Relaxed point defects in SmBi2O4Br (P4/mmm)

Each is one defect in a periodic cell, named by the atoms that it adds and removes. Nearby atoms may have rearranged, and its site needn't be the most stable one. Unless it was free, the lattice is the bulk crystal's, which may come from another functional.

Ca in place of one Sm atom (Bi16Br8CaO32Sm7, charge +2, atomic moments summing to 0.9 μB), loosely relaxed in r2SCAN:
64
Lattice="-7.8388 -7.8388 0 7.8388 -7.8388 0 0 -7.8388 9.3041" pbc="T T T"
O -1.894 -11.9 1.425
O -0.004 -9.805 1.426
O 3.951 -9.77 1.441
O -4.068 -9.728 1.424
O -1.954 -7.855 1.421
O 1.948 -7.845 1.39
O 5.916 -7.735 1.4
O 0 -5.899 1.396
O -1.927 -3.898 1.438
O 0.127 -1.915 1.398
O 1.419 -15.023 1.472
O 0.441 -14.026 1.489
O 1.97 -11.742 1.52
O -3.914 -5.898 1.524
O 3.844 -5.899 1.49
O 1.948 -4.006 1.491
Bi -1.945 -9.799 2.491
Bi 1.969 -9.714 2.529
Bi 5.955 -9.73 2.477
Bi -1.872 -5.886 2.526
Bi -2.204 -13.768 2.615
Bi -5.916 -10.057 2.621
Bi 1.888 -5.958 2.566
Bi 2.338 -13.338 2.912
Br -3.9 -15.658 4.609
Br -3.941 -11.796 4.59
Br 0.011 -11.737 4.603
Br 4.009 -11.668 4.618
Br -0.038 -7.868 4.629
Br -3.91 -7.83 4.591
Br 0.023 -3.925 4.611
Br 0.048 -15.65 4.662
Bi -1.978 -9.825 6.712
Bi -1.939 -17.637 6.761
Bi 1.983 -17.641 6.763
Bi -1.944 -13.704 6.763
Bi 1.965 -13.721 6.786
Bi 5.888 -13.742 6.792
Bi 1.941 -9.791 6.801
Bi -5.909 -13.762 6.864
O 1.974 -15.677 7.84
O 5.812 -15.719 7.759
O 0.014 -13.71 7.848
O -0.04 -9.861 7.762
O -0.036 -21.556 7.921
O -1.947 -19.57 7.867
O 1.966 -19.612 7.899
O 0.023 -17.652 7.87
O 3.906 -17.666 7.869
O -3.874 -17.636 7.86
O -1.952 -15.673 7.863
O -3.91 -13.724 7.895
O 3.932 -13.698 7.899
O -1.972 -11.776 7.866
O 1.985 -11.741 7.901
O -5.867 -15.722 7.955
Ca -0.122 -7.948 9.099
Sm 0.007 -19.553 9.228
Sm -3.846 -15.68 9.218
Sm 0.009 -15.68 9.269
Sm 3.938 -15.691 9.257
Sm 3.935 -11.752 9.276
Sm -3.892 -11.743 9.29
Sm -0.006 -11.746 9.259
